Relaxed point defects in Ga2Se3 (Cc)

Each is one defect in a periodic cell, named by the atoms that it adds and removes. Nearby atoms may have rearranged, and its site needn't be the most stable one. Unless it was free, the lattice is the bulk crystal's, which may come from another functional.

Mg in place of one Ga atom (Ga39MgSe60, charge -1), relaxed in r2SCAN:
100
Lattice="4.6131 11.8291 6.3302 4.6131 -11.8291 6.3302 12.2049 5.9145 -6.3877" pbc="T T T"
Se 8.992 4.89 -4.054
Se 12.358 2.893 -3.923
Se 12.47 6.84 -3.837
Ga 7.992 2.969 -3.174
Ga 11.165 4.93 -3.18
Ga 14.492 10.814 -3.226
Se 4.536 1.035 -0.873
Se 11.27 1.021 -0.891
Se 7.936 6.919 -0.886
Se 14.641 6.942 -0.919
Se 8.041 -0.923 -0.756
Se 14.757 -0.926 -0.763
Se 14.774 10.908 -0.782
Se 11.214 -2.822 -0.725
Se 7.923 3.032 -0.719
Se 14.656 3.044 -0.747
Se 11.419 4.973 -0.732
Se 11.274 8.963 -0.691
Mg 16.788 -4.902 -0.063
Ga 13.45 1.013 -0.05
Ga 13.601 -2.998 -0.044
Ga 6.706 1.011 -0.027
Ga 10.281 2.946 0.008
Ga 3.554 2.996 -0.024
Ga 10.103 6.916 -0.012
Ga 16.802 6.933 -0.043
Ga 13.644 8.864 -0.019
Ga 13.456 12.847 -0.047
Se 3.498 -1.009 2.3
Se 10.212 -0.986 2.289
Se 16.922 -1.032 2.281
Se 6.864 4.905 2.294
Se 13.592 4.906 2.28
Se 10.211 10.824 2.305
Se 16.953 10.81 2.257
Se 3.641 -4.991 2.443
Se 10.376 -4.966 2.394
Se 13.585 -3.014 2.43
Se 6.99 0.933 2.416
Se 13.725 0.93 2.392
Se 3.511 2.894 2.441
Se 16.968 2.882 2.423
Se 10.365 6.837 2.429
Se 17.086 6.847 2.387
Se 6.88 8.767 2.437
Se 13.595 8.789 2.432
Se 13.732 12.75 2.398
Se 6.876 -3.033 2.462
Se 10.239 2.876 2.459
Ga 9.04 -6.889 3.135
Ga 12.396 -1.005 3.132
Ga 15.77 4.91 3.134
Ga 12.396 10.82 3.129
Ga 19.124 10.819 3.131
Ga 15.951 -2.98 3.178
Ga 2.505 -2.942 3.185
Ga 9.243 -2.932 3.165
Ga 5.668 -1.003 3.158
Ga 5.864 2.978 3.183
Ga 12.606 2.968 3.162
Ga 9.035 4.904 3.155
Ga 9.229 8.881 3.176
Ga 15.957 8.892 3.165
Se 15.889 1.022 5.437
Se 12.514 6.922 5.442
Se 19.112 6.951 5.356
Se 5.801 -4.888 5.474
Se 9.161 1.015 5.467
Se 5.799 6.86 5.496
Se 5.86 -8.688 5.603
Se 9.344 -6.802 5.569
Se 9.188 -2.871 5.616
Se 5.94 -0.913 5.599
Se 12.669 -0.92 5.576
Se 5.819 3.037 5.637
Se 12.543 3.026 5.61
Se 19.295 3.028 5.586
Se 9.313 4.986 5.592
Se 16.03 5 5.574
Se 9.176 8.944 5.628
Se 6.005 10.826 5.556
Ga 7.982 -4.902 6.312
Ga 11.558 -2.977 6.325
Ga 11.333 1.002 6.331
Ga 14.905 2.957 6.33
Ga 7.976 6.91 6.33
Ga 14.694 6.944 6.283
Ga 4.867 8.85 6.323
Ga 11.536 8.856 6.335
Ga 4.815 -2.956 6.357
Ga 8.184 2.947 6.368
Se 11.51 4.921 8.55
Se 8.129 -1.025 8.621
Se 8.236 -4.994 8.756
Se 11.602 0.931 8.759
Se 8.153 2.895 8.815
Se 14.85 2.895 8.782
Ga 7.13 -2.939 9.524
Ga 10.3 -1.033 9.504
Ga 10.531 3.024 9.532

P in place of one Se atom (Ga20PSe29, charge +1), relaxed in r2SCAN:
50
Lattice="8.8413 0 -6.3762 7.9767 5.9145 6.3186 7.9767 -5.9145 6.3186" pbc="T T T"
Ga 7.652 -1.05 -3.238
Se 11.336 0.998 -1.001
Se 4.586 1.047 -0.903
Se 8.086 -0.95 -0.818
Se 14.843 -0.938 -0.8
Se 14.687 3.031 -0.768
Se 11.369 -2.942 -0.737
Ga 13.477 1.007 -0.065
Ga 10.353 2.907 -0.062
Se 14.927 -4.97 0.036
Ga 6.762 0.971 -0.049
Ga 13.644 -2.834 0.128
P 16.319 -4.962 1.933
Se 10.173 -0.954 2.22
Se 16.946 -1.006 2.204
Se 3.455 -0.984 2.29
Se 13.413 4.832 2.331
Se 6.867 -3.036 2.45
Se 6.997 0.919 2.407
Se 13.724 0.942 2.387
Se 10.164 2.816 2.38
Se 16.955 2.91 2.392
Se 13.489 -2.912 2.535
Ga 9.249 -2.927 3.067
Ga 15.895 -2.892 3.105
Ga 5.645 -0.998 3.12
Ga 19.107 -1.007 3.103
Ga 5.864 2.967 3.148
Ga 19.318 2.986 3.116
Ga 12.312 -0.882 3.154
Ga 12.492 2.887 3.187
Se 9.211 0.996 5.441
Se 15.939 1.011 5.386
Se 15.968 -2.939 5.545
Se 9.288 -2.82 5.54
Se 19.46 -0.947 5.53
Se 9.499 4.855 5.48
Se 12.736 -0.848 5.572
Se 12.55 3.008 5.638
Ga 8.585 -4.944 6.277
Ga 11.663 -2.899 6.31
Ga 18.101 0.957 6.264
Ga 8.196 2.913 6.326
Ga 14.92 2.919 6.293
Ga 11.356 1.007 6.372
Se 14.79 -0.965 8.638
Se 11.475 -3.022 8.745
Se 18.351 0.917 8.699
Se 11.616 0.932 8.803
Ga 17.004 -1.033 9.37

P in place of one Se atom (Ga20PSe29, atomic moments summing to 0.6 μB), loosely relaxed in r2SCAN:
50
Lattice="8.8413 0 -6.3762 7.9767 5.9145 6.3186 7.9767 -5.9145 6.3186" pbc="T T T"
Se 9.095 0.987 -3.868
Ga 7.794 -0.97 -3.183
Se 11.252 1.027 -0.896
Se 14.762 -0.907 -0.778
Se 4.533 0.984 -0.842
Se 14.667 3.061 -0.792
Se 11.289 -2.877 -0.734
Se 8.051 -0.905 -0.742
Ga 13.43 1.038 -0.061
Ga 16.792 -4.864 0.01
Ga 13.643 -2.944 0.008
Ga 6.721 1.051 0.005
Ga 10.248 2.956 0.019
Se 16.959 -1.021 2.242
Se 13.612 4.885 2.236
Se 3.485 -1.039 2.273
Se 10.198 -1.022 2.255
Se 13.751 0.919 2.381
Se 16.972 2.914 2.41
Se 6.876 -3.073 2.46
Se 13.585 -3.003 2.457
Se 7.005 0.855 2.45
Se 10.29 2.879 2.479
Ga 12.371 -0.986 3.112
Ga 19.12 -1.008 3.13
Ga 5.889 2.908 3.136
Ga 19.333 2.949 3.131
Ga 9.234 -2.956 3.172
Ga 5.647 -1.043 3.157
Ga 12.642 2.963 3.159
Ga 15.919 -2.851 3.301
Se 15.912 1.032 5.399
Se 22.608 1.035 5.439
Se 9.163 1.018 5.471
Se 9.174 -2.872 5.621
Se 12.652 -0.923 5.555
Se 19.409 -0.925 5.57
Se 12.562 3.025 5.608
Se 9.248 5.025 5.556
P 15.963 -2.988 5.682
Ga 11.535 -2.978 6.315
Ga 11.341 1.011 6.322
Ga 18.081 1.005 6.285
Ga 8.179 2.96 6.336
Ga 14.916 2.952 6.329
Se 14.978 -1.247 8.257
Se 18.359 0.92 8.729
Se 11.504 -3.021 8.772
Se 11.638 0.903 8.763
Ga 17.045 -1.021 9.431

P in place of one Se atom (Ga20PSe29, charge +3), loosely relaxed in r2SCAN:
50
Lattice="8.8413 0 -6.3762 7.9767 5.9145 6.3186 7.9767 -5.9145 6.3186" pbc="T T T"
Ga 7.685 -1.04 -3.265
Se 11.296 0.893 -0.883
Se 8.091 -0.969 -0.84
Se 14.843 -0.961 -0.814
Se 4.54 0.938 -0.788
Se 14.671 3.032 -0.777
Se 11.353 -2.941 -0.738
Ga 6.787 0.956 -0.068
Ga 13.513 0.993 -0.07
Ga 10.315 2.895 -0.073
Se 14.911 -5 0.01
Ga 13.639 -2.869 0.105
P 16.336 -4.951 1.909
Se 10.169 -0.866 2.295
Se 16.957 -0.915 2.259
Se 6.874 -3.017 2.409
Se 3.422 -0.893 2.378
Se 7.01 0.947 2.389
Se 13.743 0.981 2.384
Se 10.157 2.818 2.389
Se 16.951 2.892 2.382
Se 13.382 4.931 2.437
Se 13.49 -2.912 2.519
Ga 9.245 -2.91 3.042
Ga 15.901 -2.879 3.049
Ga 5.676 -0.981 3.106
Ga 19.155 -0.988 3.115
Ga 5.857 2.984 3.131
Ga 19.31 2.992 3.107
Ga 12.364 -0.871 3.154
Ga 12.484 2.913 3.181
Se 15.94 0.954 5.397
Se 15.943 -2.935 5.503
Se 9.286 -2.809 5.527
Se 19.463 -0.982 5.55
Se 9.185 0.912 5.501
Se 9.489 4.829 5.458
Se 12.759 -0.885 5.572
Se 12.534 3.003 5.64
Ga 8.565 -4.949 6.225
Ga 11.643 -2.916 6.293
Ga 18.121 0.946 6.265
Ga 8.181 2.903 6.304
Ga 14.913 2.908 6.256
Ga 11.387 0.983 6.365
Se 14.799 -0.96 8.59
Se 18.359 0.943 8.701
Se 11.462 -3.022 8.755
Se 11.642 0.958 8.798
Ga 17.015 -1.017 9.349

P in place of one Se atom (Ga20PSe29, charge +2, atomic moments summing to 0.6 μB), relaxed in r2SCAN:
50
Lattice="8.8413 0 -6.3762 7.9767 5.9145 6.3186 7.9767 -5.9145 6.3186" pbc="T T T"
Ga 7.671 -1.049 -3.248
Se 11.319 0.947 -0.947
Se 4.573 1.004 -0.868
Se 8.078 -0.951 -0.828
Se 14.845 -0.951 -0.804
Se 14.682 3.038 -0.769
Se 11.363 -2.934 -0.741
Ga 6.778 0.978 -0.055
Ga 13.504 1 -0.067
Ga 10.335 2.912 -0.07
Se 14.918 -4.983 0.033
Ga 13.638 -2.849 0.125
P 16.319 -4.956 1.919
Se 16.953 -0.974 2.22
Se 3.449 -0.945 2.324
Se 10.176 -0.916 2.256
Se 6.869 -3.044 2.435
Se 6.991 0.93 2.398
Se 13.732 0.957 2.383
Se 10.162 2.805 2.376
Se 16.953 2.893 2.38
Se 13.402 4.864 2.377
Se 13.487 -2.92 2.537
Ga 9.247 -2.925 3.056
Ga 15.895 -2.888 3.09
Ga 5.664 -1.001 3.117
Ga 19.131 -1.009 3.103
Ga 5.859 2.977 3.145
Ga 19.311 2.989 3.11
Ga 12.339 -0.88 3.161
Ga 12.486 2.892 3.193
Se 15.936 0.993 5.374
Se 15.959 -2.916 5.533
Se 9.286 -2.809 5.535
Se 19.454 -0.952 5.532
Se 9.206 0.96 5.463
Se 9.493 4.852 5.468
Se 12.741 -0.856 5.578
Se 12.546 3.024 5.646
Ga 8.575 -4.942 6.253
Ga 11.655 -2.908 6.304
Ga 18.1 0.96 6.26
Ga 8.194 2.91 6.314
Ga 14.919 2.911 6.283
Ga 11.374 1.008 6.371
Se 14.796 -0.965 8.621
Se 11.468 -3.044 8.75
Se 18.351 0.924 8.691
Se 11.62 0.941 8.802
Ga 17.01 -1.032 9.361

P in place of one Se atom (Ga40PSe59, charge -1), relaxed in r2SCAN:
100
Lattice="4.6131 11.8291 6.3302 4.6131 -11.8291 6.3302 12.2049 5.9145 -6.3877" pbc="T T T"
Se 8.979 4.884 -4.065
Se 12.348 2.877 -3.906
Se 12.457 6.853 -3.931
Ga 7.989 2.959 -3.173
Ga 11.155 4.921 -3.195
Ga 14.482 10.833 -3.199
Se 4.546 1.014 -0.868
Se 11.272 1.013 -0.882
Se 14.617 6.926 -0.9
Se 14.773 -0.92 -0.768
Se 11.412 5.006 -0.769
Se 7.924 6.888 -0.834
Se 14.763 10.875 -0.769
Se 11.291 -2.874 -0.721
Se 8.059 -0.929 -0.743
Se 7.932 3.025 -0.721
Se 14.654 3.04 -0.739
P 11.244 9.039 -0.693
Ga 16.78 6.935 -0.051
Ga 10.168 7.082 -0.106
Ga 13.477 8.838 -0.084
Ga 16.799 -4.906 -0.02
Ga 13.655 -2.972 0.01
Ga 6.725 1 -0.019
Ga 13.448 1.013 -0.035
Ga 3.568 2.948 0.031
Ga 10.305 2.97 -0.017
Ga 13.449 12.804 -0.046
Se 16.956 -1.063 2.22
Se 3.497 -1.016 2.305
Se 10.209 -1.002 2.296
Se 6.848 4.902 2.285
Se 13.581 4.896 2.272
Se 10.203 10.842 2.335
Se 16.945 10.819 2.265
Se 3.633 -4.989 2.443
Se 10.369 -4.985 2.421
Se 13.613 -3.021 2.449
Se 6.998 0.924 2.425
Se 13.72 0.921 2.402
Se 10.226 2.894 2.441
Se 16.962 2.883 2.429
Se 10.358 6.851 2.394
Se 17.078 6.851 2.392
Se 13.593 8.802 2.416
Se 13.722 12.743 2.4
Se 6.869 -3.033 2.466
Se 3.504 2.888 2.478
Se 6.875 8.791 2.457
Ga 9.033 -6.917 3.146
Ga 12.392 -1.023 3.137
Ga 9.03 4.939 3.123
Ga 15.756 4.914 3.124
Ga 15.934 8.894 3.149
Ga 12.396 10.804 3.137
Ga 19.115 10.824 3.124
Ga 2.503 -2.942 3.195
Ga 9.234 -2.942 3.179
Ga 5.667 -1.005 3.169
Ga 5.867 2.973 3.182
Ga 12.589 2.965 3.157
Ga 9.245 8.873 3.171
Ga 15.976 -2.914 3.334
Se 15.881 1.011 5.441
Se 19.25 6.939 5.412
Se 5.798 -4.899 5.473
Se 9.156 1.016 5.459
Se 5.801 6.924 5.473
Se 12.521 6.917 5.471
Se 5.821 -8.805 5.635
Se 9.3 -6.833 5.588
Se 9.188 -2.882 5.63
Se 5.926 -0.915 5.61
Se 12.679 -0.933 5.58
Se 5.817 3.035 5.635
Se 12.539 3.022 5.609
Se 19.263 3.019 5.593
Se 9.301 4.996 5.576
Se 16.03 4.997 5.566
Se 9.176 8.946 5.631
Se 5.928 10.907 5.603
Ga 7.973 -4.902 6.333
Ga 11.564 -2.993 6.327
Ga 11.337 0.985 6.301
Ga 14.908 2.948 6.323
Ga 8.179 2.955 6.347
Ga 7.976 6.92 6.33
Ga 14.7 6.932 6.311
Ga 11.539 8.861 6.342
Ga 4.811 -2.968 6.363
Ga 4.812 8.856 6.362
Se 8.107 -1.012 8.639
Se 11.469 4.9 8.627
Se 11.605 0.919 8.747
Se 8.245 -4.988 8.769
Se 8.119 2.885 8.801
Se 14.847 2.882 8.776
Ga 7.126 -2.945 9.529
Ga 10.286 -1.019 9.491
Ga 10.486 2.964 9.516

Cu in place of one Ga atom (CuGa19Se30, charge -2), relaxed in r2SCAN:
50
Lattice="8.8413 0 -6.3762 7.9767 5.9145 6.3186 7.9767 -5.9145 6.3186" pbc="T T T"
Se 9.099 0.943 -3.906
Ga 7.828 -0.963 -3.242
Se 11.298 1.024 -0.888
Se 11.278 -2.913 -0.753
Se 8.051 -0.914 -0.772
Se 14.775 -0.938 -0.761
Se 4.564 1.02 -0.835
Se 14.68 3.014 -0.739
Ga 16.787 -4.925 0.047
Ga 13.462 0.997 -0.023
Ga 6.779 1.084 -0.038
Ga 10.221 2.945 -0.039
Ga 13.627 -2.976 0.074
Se 16.932 -1.024 2.201
Se 13.603 4.877 2.249
Se 3.483 -1.019 2.305
Se 10.176 -1.003 2.304
Se 6.876 -3.02 2.449
Se 6.987 0.911 2.435
Se 13.718 0.897 2.415
Se 10.256 2.897 2.43
Se 16.966 2.856 2.413
Se 13.609 -3.028 2.455
Cu 15.942 -2.946 3.142
Ga 12.383 -1.082 3.101
Ga 19.015 -0.96 3.07
Ga 19.323 2.944 3.116
Ga 12.612 2.955 3.143
Ga 9.234 -2.957 3.193
Ga 5.652 -1.007 3.18
Ga 5.86 2.954 3.178
Se 9.197 1.044 5.404
Se 15.885 1.011 5.435
Se 22.625 1.062 5.396
Se 19.386 -0.935 5.539
Se 9.177 -2.908 5.64
Se 15.921 -2.88 5.55
Se 12.66 -0.932 5.57
Se 12.564 3.02 5.599
Se 9.309 4.996 5.588
Ga 11.347 0.997 6.319
Ga 18.066 0.975 6.282
Ga 8.205 2.947 6.346
Ga 14.929 2.967 6.312
Ga 11.536 -2.967 6.361
Se 14.821 -1.009 8.642
Se 11.65 0.931 8.748
Se 18.335 0.909 8.733
Se 11.487 -2.989 8.806
Ga 17.005 -1.021 9.474

Cu in place of one Ga atom (CuGa19Se30, atomic moments summing to 1.4 μB), relaxed in r2SCAN:
50
Lattice="8.8413 0 -6.3762 7.9767 5.9145 6.3186 7.9767 -5.9145 6.3186" pbc="T T T"
Se 9.141 0.927 -3.888
Ga 7.787 -0.967 -3.19
Se 11.271 1.003 -0.885
Se 4.567 1.053 -0.936
Se 14.763 -0.923 -0.792
Se 14.655 3.03 -0.753
Se 11.278 -2.888 -0.732
Se 8.043 -0.928 -0.743
Ga 16.797 -4.932 0.027
Ga 13.633 -2.974 0.006
Ga 6.74 1.04 -0.034
Ga 13.444 1.006 -0.039
Ga 10.238 2.918 -0.001
Se 16.942 -1.072 2.147
Se 13.594 4.895 2.24
Se 3.472 -1.024 2.275
Se 10.182 -1.006 2.297
Se 13.706 -2.924 2.424
Se 6.978 0.919 2.414
Se 13.731 0.915 2.402
Se 16.953 2.878 2.434
Se 6.856 -3.037 2.468
Se 10.253 2.894 2.465
Cu 16.035 -2.96 3.136
Ga 12.375 -1.02 3.122
Ga 19.103 -1 3.098
Ga 19.318 2.961 3.138
Ga 9.214 -2.947 3.184
Ga 5.641 -1.007 3.152
Ga 5.879 2.972 3.17
Ga 12.615 2.967 3.155
Se 15.875 1.002 5.449
Se 22.618 1.014 5.426
Se 15.925 -2.902 5.548
Se 19.355 -0.937 5.539
Se 9.151 0.989 5.491
Se 9.176 -2.909 5.648
Se 12.675 -0.919 5.576
Se 12.539 3.031 5.609
Se 9.313 4.981 5.608
Ga 11.541 -2.959 6.334
Ga 11.349 0.998 6.323
Ga 18.057 1.006 6.296
Ga 14.895 2.95 6.335
Ga 8.164 2.946 6.356
Se 14.857 -1.025 8.575
Se 18.348 0.934 8.741
Se 11.488 -3.028 8.784
Se 11.628 0.926 8.763
Ga 17.017 -1.005 9.486

Cu in place of one Ga atom (CuGa19Se30, charge +2), relaxed in r2SCAN:
50
Lattice="8.8413 0 -6.3762 7.9767 5.9145 6.3186 7.9767 -5.9145 6.3186" pbc="T T T"
Se 9.164 0.866 -3.964
Ga 7.808 -1.008 -3.256
Se 11.258 1.124 -0.964
Se 11.244 -2.792 -0.786
Se 14.664 3.042 -0.786
Se 8.019 -0.926 -0.734
Se 14.776 -0.923 -0.707
Ga 13.419 1.02 -0.064
Ga 16.813 -4.954 -0.031
Ga 13.59 -2.967 -0.028
Ga 10.534 3.14 -0.006
Ga 6.307 0.503 0.151
Se 10.115 -0.989 2.242
Se 3.508 -1.013 2.294
Se 13.582 4.915 2.294
Se 13.49 -3.035 2.367
Se 6.95 0.836 2.422
Se 13.715 0.891 2.374
Se 16.941 2.821 2.394
Se 10.28 2.883 2.4
Se 6.844 -3.116 2.507
Cu 15.74 -3.244 2.878
Ga 12.312 -1.022 3.067
Ga 5.85 2.938 3.148
Ga 12.629 2.949 3.148
Ga 19.288 2.969 3.078
Ga 9.195 -2.915 3.216
Se 16.848 -1.166 3.233
Ga 5.633 -1.104 3.259
Ga 19.336 -0.997 3.326
Se 16.299 -2.256 5.248
Se 12.489 -4.774 5.25
Se 22.665 1.119 5.254
Se 9.116 0.976 5.408
Se 12.642 -0.932 5.517
Se 15.96 0.97 5.497
Se 9.286 4.962 5.524
Se 12.549 2.983 5.6
Se 9.121 -2.866 5.681
Se 19.751 -0.755 5.709
Ga 11.293 0.962 6.246
Ga 11.477 -2.914 6.334
Ga 18.199 1.074 6.342
Ga 8.173 2.926 6.309
Ga 14.893 2.912 6.355
Se 14.941 -1.247 8.279
Se 11.579 0.916 8.699
Se 11.454 -3.049 8.784
Se 18.322 0.95 8.779
Ga 17.012 -1.033 9.42

Cu in place of one Ga atom (CuGa19Se30, charge -4), relaxed in r2SCAN:
50
Lattice="8.8413 0 -6.3762 7.9767 5.9145 6.3186 7.9767 -5.9145 6.3186" pbc="T T T"
Se 9.019 0.939 -3.887
Ga 7.773 -0.992 -3.234
Se 4.56 1.033 -0.861
Se 8.009 -0.964 -0.772
Se 14.737 -0.874 -0.768
Se 11.286 1.031 -0.847
Se 14.702 3.004 -0.826
Se 11.28 -2.914 -0.749
Ga 13.489 1.051 -0.007
Ga 10.185 2.931 -0.019
Ga 16.76 -4.926 0.054
Ga 13.644 -2.855 0.084
Ga 6.743 1.022 0.076
Se 16.904 -1.057 2.168
Se 6.945 -3.443 2.34
Se 13.529 4.863 2.297
Se 3.445 -1.029 2.366
Se 10.076 -0.998 2.362
Se 16.903 2.85 2.361
Se 13.553 -2.982 2.466
Se 6.869 0.868 2.468
Se 13.587 0.926 2.504
Se 10.154 2.943 2.458
Ga 18.99 -1.056 3.044
Ga 6.144 3.191 2.954
Ga 9.218 -3.045 3.125
Ga 5.774 -1.23 3.059
Ga 12.297 -1.063 3.145
Ga 19.251 2.978 3.11
Cu 15.879 -2.933 3.175
Ga 12.508 2.965 3.22
Se 16.016 0.99 5.203
Se 9.199 1.058 5.402
Se 22.583 1.124 5.437
Se 19.388 -0.985 5.521
Se 9.153 -2.944 5.6
Se 15.876 -2.933 5.595
Se 12.614 -0.951 5.613
Se 9.299 5.019 5.583
Se 12.578 2.988 5.685
Ga 18.112 0.954 6.251
Ga 14.993 2.827 6.269
Ga 8.154 2.966 6.298
Ga 11.494 -3.001 6.406
Ga 11.32 0.982 6.366
Se 14.896 -0.5 8.621
Se 18.492 0.927 8.692
Se 11.553 -2.963 8.809
Se 11.558 0.925 8.788
Ga 17.018 -0.884 9.443

Cu in place of one Ga atom (CuGa19Se30, charge -3, atomic moments summing to 0.7 μB), relaxed in r2SCAN:
50
Lattice="8.8413 0 -6.3762 7.9767 5.9145 6.3186 7.9767 -5.9145 6.3186" pbc="T T T"
Se 9.097 0.893 -3.952
Ga 7.793 -0.963 -3.21
Se 4.562 1.021 -0.867
Se 11.306 1.044 -0.925
Se 14.701 3.019 -0.788
Se 11.253 -2.877 -0.732
Se 8.025 -0.965 -0.745
Se 14.757 -0.912 -0.73
Cu 16.794 -4.964 -0.037
Ga 13.666 -3.015 -0.049
Ga 6.727 0.979 0.02
Ga 13.484 1.025 -0.044
Ga 10.287 2.942 -0.006
Se 16.943 -1.059 2.269
Se 3.508 -1.045 2.344
Se 10.217 -1.047 2.258
Se 13.574 4.887 2.269
Se 6.948 -3.291 2.421
Se 13.601 -3.009 2.434
Se 6.962 0.923 2.428
Se 13.678 0.947 2.435
Se 10.218 2.893 2.44
Se 16.949 2.899 2.364
Ga 15.978 -3.041 3.128
Ga 12.386 -1.009 3.143
Ga 19.12 -1.033 3.111
Ga 19.285 2.967 3.141
Ga 5.953 3.074 3.095
Ga 9.264 -2.986 3.223
Ga 5.755 -1.156 3.155
Ga 12.569 2.985 3.2
Se 15.974 0.995 5.299
Se 22.603 1.046 5.378
Se 9.156 0.969 5.473
Se 9.173 -2.962 5.616
Se 15.906 -2.911 5.61
Se 12.689 -0.92 5.587
Se 19.424 -0.941 5.56
Se 9.337 4.999 5.593
Se 12.566 3.004 5.669
Ga 11.473 -2.957 6.281
Ga 11.325 0.98 6.32
Ga 18.09 0.992 6.3
Ga 14.955 2.851 6.329
Ga 8.24 2.997 6.27
Se 14.875 -0.822 8.604
Se 11.523 -2.996 8.747
Se 18.406 0.905 8.726
Se 11.594 0.916 8.766
Ga 17.018 -0.971 9.535

Cu in place of one Ga atom (CuGa19Se30, charge -1, atomic moments summing to 0.7 μB), loosely relaxed in r2SCAN:
50
Lattice="8.8413 0 -6.3762 7.9767 5.9145 6.3186 7.9767 -5.9145 6.3186" pbc="T T T"
Se 9.103 0.949 -3.889
Ga 7.787 -0.958 -3.204
Se 4.56 1.008 -0.852
Se 11.284 1.021 -0.893
Se 8.059 -0.914 -0.752
Se 14.761 -0.925 -0.778
Se 11.277 -2.888 -0.749
Se 14.668 3.031 -0.744
Ga 16.794 -4.916 0.027
Ga 13.626 -2.967 0.048
Ga 13.451 1.01 -0.034
Ga 6.756 1.057 -0.025
Ga 10.23 2.937 -0.023
Se 16.988 -1.089 2.131
Se 13.589 4.896 2.241
Se 3.487 -1.016 2.286
Se 10.181 -0.992 2.295
Se 6.871 -3.026 2.447
Se 13.618 -3.012 2.434
Se 6.993 0.917 2.434
Se 13.727 0.902 2.401
Se 10.263 2.91 2.438
Se 16.965 2.887 2.415
Cu 16.003 -2.919 3.126
Ga 12.387 -1.066 3.094
Ga 19.103 -0.984 3.087
Ga 12.623 2.962 3.143
Ga 19.324 2.964 3.125
Ga 9.228 -2.938 3.179
Ga 5.655 -1.005 3.165
Ga 5.884 2.967 3.18
Se 9.181 1.05 5.407
Se 15.884 1.008 5.448
Se 22.625 1.052 5.408
Se 15.921 -2.908 5.544
Se 19.367 -0.928 5.537
Se 9.191 -2.903 5.641
Se 12.667 -0.917 5.561
Se 12.554 3.027 5.597
Se 9.307 5.005 5.597
Ga 11.561 -2.963 6.332
Ga 11.339 1.004 6.308
Ga 18.065 1.008 6.291
Ga 8.19 2.956 6.341
Ga 14.913 2.966 6.31
Se 14.839 -1.016 8.597
Se 11.641 0.937 8.747
Se 18.338 0.929 8.74
Se 11.503 -3.008 8.786
Ga 17.008 -1.003 9.476

Cu in place of one Ga atom (CuGa19Se30, charge +1, atomic moments summing to 0.7 μB), relaxed in r2SCAN:
50
Lattice="8.8413 0 -6.3762 7.9767 5.9145 6.3186 7.9767 -5.9145 6.3186" pbc="T T T"
Ga 7.626 -1.094 -3.184
Se 11.327 0.987 -0.991
Se 4.546 1.024 -0.898
Se 8.065 -0.939 -0.788
Se 14.852 -0.937 -0.786
Se 14.701 3.023 -0.776
Se 11.403 -2.982 -0.727
Ga 13.483 1.005 -0.072
Se 14.995 -4.941 0.05
Ga 6.707 0.969 -0.024
Ga 10.352 2.893 -0.033
Ga 13.673 -2.844 0.168
Se 16.496 -4.934 1.988
Se 16.945 -0.987 2.223
Se 10.203 -0.947 2.152
Se 3.455 -0.99 2.293
Se 13.421 4.87 2.324
Se 6.982 0.916 2.418
Se 13.74 0.955 2.379
Se 10.182 2.811 2.401
Se 16.962 2.911 2.384
Se 6.883 -3.032 2.455
Se 13.474 -2.909 2.574
Ga 9.273 -2.88 3.111
Ga 5.644 -1.015 3.129
Ga 19.118 -1.022 3.114
Ga 5.849 2.977 3.139
Ga 19.328 2.98 3.127
Ga 15.828 -2.787 3.205
Ga 12.303 -0.852 3.158
Ga 12.503 2.899 3.173
Se 15.952 1.024 5.35
Se 9.214 -2.785 5.525
Se 19.443 -0.955 5.546
Se 9.202 0.97 5.455
Se 9.535 4.86 5.491
Se 15.953 -2.935 5.611
Se 12.712 -0.882 5.573
Se 12.562 3.004 5.629
Cu 8.466 -4.972 5.9
Ga 11.532 -2.928 6.272
Ga 18.088 0.951 6.302
Ga 14.922 2.903 6.313
Ga 8.232 2.954 6.3
Ga 11.377 0.99 6.364
Se 14.819 -0.982 8.631
Se 11.464 -3.028 8.732
Se 18.335 0.928 8.716
Se 11.614 0.924 8.796
Ga 17.018 -1.032 9.447

Ni in place of one Ga atom (Ga19NiSe30, charge -1, atomic moments summing to 1.7 μB), loosely relaxed in r2SCAN:
50
Lattice="8.8413 0 -6.3762 7.9767 5.9145 6.3186 7.9767 -5.9145 6.3186" pbc="T T T"
Se 9.03 0.966 -3.899
Ga 7.785 -0.979 -3.193
Se 4.543 1.007 -0.862
Se 11.285 1.013 -0.886
Se 14.77 -0.916 -0.788
Se 11.296 -2.904 -0.724
Se 8.046 -0.933 -0.742
Se 14.663 3.037 -0.741
Ga 16.793 -4.917 0.011
Ga 13.659 -2.967 0.036
Ga 6.729 1.024 -0.009
Ga 13.454 1.013 -0.031
Ga 10.224 2.929 -0.02
Se 16.928 -1.026 2.132
Se 3.474 -1.024 2.292
Se 10.25 -1.04 2.283
Se 13.581 4.9 2.262
Se 6.988 0.92 2.443
Se 13.726 0.928 2.408
Se 10.239 2.894 2.443
Se 16.961 2.878 2.427
Se 6.877 -3.019 2.462
Se 13.731 -3.01 2.451
Ni 16.045 -2.882 3.147
Ga 12.445 -1.068 3.115
Ga 19.05 -0.995 3.069
Ga 19.32 2.955 3.14
Ga 9.243 -2.957 3.185
Ga 5.646 -0.999 3.161
Ga 5.865 2.973 3.18
Ga 12.599 2.968 3.151
Se 9.17 1.038 5.414
Se 22.621 1.038 5.397
Se 19.359 -0.941 5.523
Se 15.878 1.003 5.45
Se 9.183 -2.899 5.631
Se 15.894 -2.941 5.558
Se 12.67 -0.924 5.578
Se 12.543 3.018 5.609
Se 9.307 4.993 5.603
Ga 11.545 -2.969 6.336
Ga 11.328 0.994 6.312
Ga 18.061 0.989 6.29
Ga 8.184 2.948 6.35
Ga 14.903 2.95 6.327
Se 14.834 -1.011 8.608
Se 18.349 0.914 8.735
Se 11.486 -3.016 8.785
Se 11.614 0.921 8.753
Ga 17.004 -1.01 9.481
